Relaxed surfaces of YNi2Si2 (I4/mmm)

Miller indices refer to the conventional cell with roughly a = 3.9 Å, c = 9.5 Å. A slab's termination, or an adsorbate's site, needn't be the most stable one. Unless it was free, the lattice is the bulk crystal's, which may come from another functional.

A (104) slab (20 Ni, 20 Si and 10 Y atoms), relaxed in r2SCAN with the first 15 atoms held:
50
Lattice="3.9462 0 0 0 18.4219 0 0 0 25.4726" pbc="T T F"
Ni 1.973 7.054 11.719
Si 1.973 9.342 11.694
Y 0 11.659 11.719
Si 1.973 13.977 11.744
Ni 1.973 16.265 11.719
Y 1.973 0.758 12.736
Ni 0 5.363 12.736
Ni 0 14.574 12.736
Si 0 16.862 12.712
Si 0 3.075 12.761
Si 1.973 5.96 13.729
Ni 1.973 3.673 13.754
Y 0 8.278 13.754
Si 1.973 10.596 13.778
Ni 1.973 12.883 13.754
Si 1.973 2.241 7.7
Y 0 0.127 7.867
Ni 1.973 4.46 7.945
Si 0 5.294 8.531
Ni 0 2.935 8.631
Y 1.973 7.55 8.741
Si 0 9.767 8.702
Ni 0 11.98 8.96
Ni 1.973 10.435 9.641
Si 1.973 12.793 9.575
Si 1.973 17.304 9.638
Ni 1.973 1.192 9.739
Y 0 15.065 9.767
Si 0 1.813 10.687
Y 1.973 4.141 10.696
Si 0 6.447 10.705
Ni 0 8.742 10.728
Ni 0 17.924 10.7
Ni 0 11.194 14.74
Y 1.973 15.757 14.736
Ni 0 1.979 14.806
Si 0 13.49 14.776
Si 0 18.104 14.802
Ni 1.973 0.338 15.737
Y 0 4.858 15.716
Si 1.973 2.605 15.76
Ni 1.973 9.488 15.833
Si 1.973 7.121 15.918
Ni 0 7.949 16.509
Y 1.973 12.379 16.731
Si 0 10.161 16.757
Ni 0 16.983 16.808
Si 0 14.64 16.949
Ni 1.973 15.451 17.567
Si 1.973 17.633 17.616

A (105) slab (24 Ni, 24 Si and 12 Y atoms), relaxed in r2SCAN:
60
Lattice="3.9462 0 0 0 21.898 0 0 0 25.5694" pbc="T T F"
Y 0 0.107 7.877
Si 1.973 2.228 7.906
Si 0 13.208 8.065
Ni 0 15.378 8.327
Ni 1.973 4.416 8.355
Ni 0 2.835 8.894
Ni 1.973 13.775 8.935
Si 0 5.194 9.011
Si 1.973 16.114 9.032
Y 1.973 7.421 9.438
Y 0 18.361 9.44
Si 1.973 20.6 9.518
Si 0 9.661 9.637
Ni 1.973 0.991 9.836
Ni 0 11.921 9.838
Ni 1.973 10.207 10.619
Ni 0 21.114 10.645
Si 0 1.527 10.839
Si 1.973 12.482 10.83
Y 1.973 3.835 11.061
Y 0 14.821 11.122
Si 0 6.121 11.284
Si 1.973 17.075 11.286
Ni 0 8.388 11.537
Ni 1.973 19.376 11.481
Ni 1.973 6.622 12.341
Ni 0 17.588 12.334
Si 1.973 8.915 12.532
Si 0 19.871 12.569
Y 1.973 0.267 12.749
Y 0 11.245 12.82
Si 0 2.598 13.037
Si 1.973 13.54 13
Ni 0 4.891 13.228
Ni 1.973 15.822 13.235
Ni 1.973 3.124 14.033
Ni 0 14.035 14.089
Si 1.973 5.391 14.285
Si 0 16.336 14.283
Y 1.973 18.589 14.448
Y 0 7.678 14.509
Si 1.973 9.986 14.73
Si 0 20.929 14.74
Ni 0 1.306 14.95
Ni 1.973 12.296 14.925
Ni 0 10.522 15.733
Ni 1.973 21.489 15.731
Si 1.973 1.852 15.933
Y 0 4.092 16.132
Si 0 12.81 16.051
Y 1.973 15.049 16.13
Si 0 17.297 16.537
Si 1.973 6.319 16.559
Ni 0 19.636 16.635
Ni 1.973 8.678 16.675
Ni 0 7.096 17.215
Ni 1.973 18.033 17.243
Si 1.973 20.203 17.505
Si 0 9.285 17.663
Y 1.973 11.405 17.693
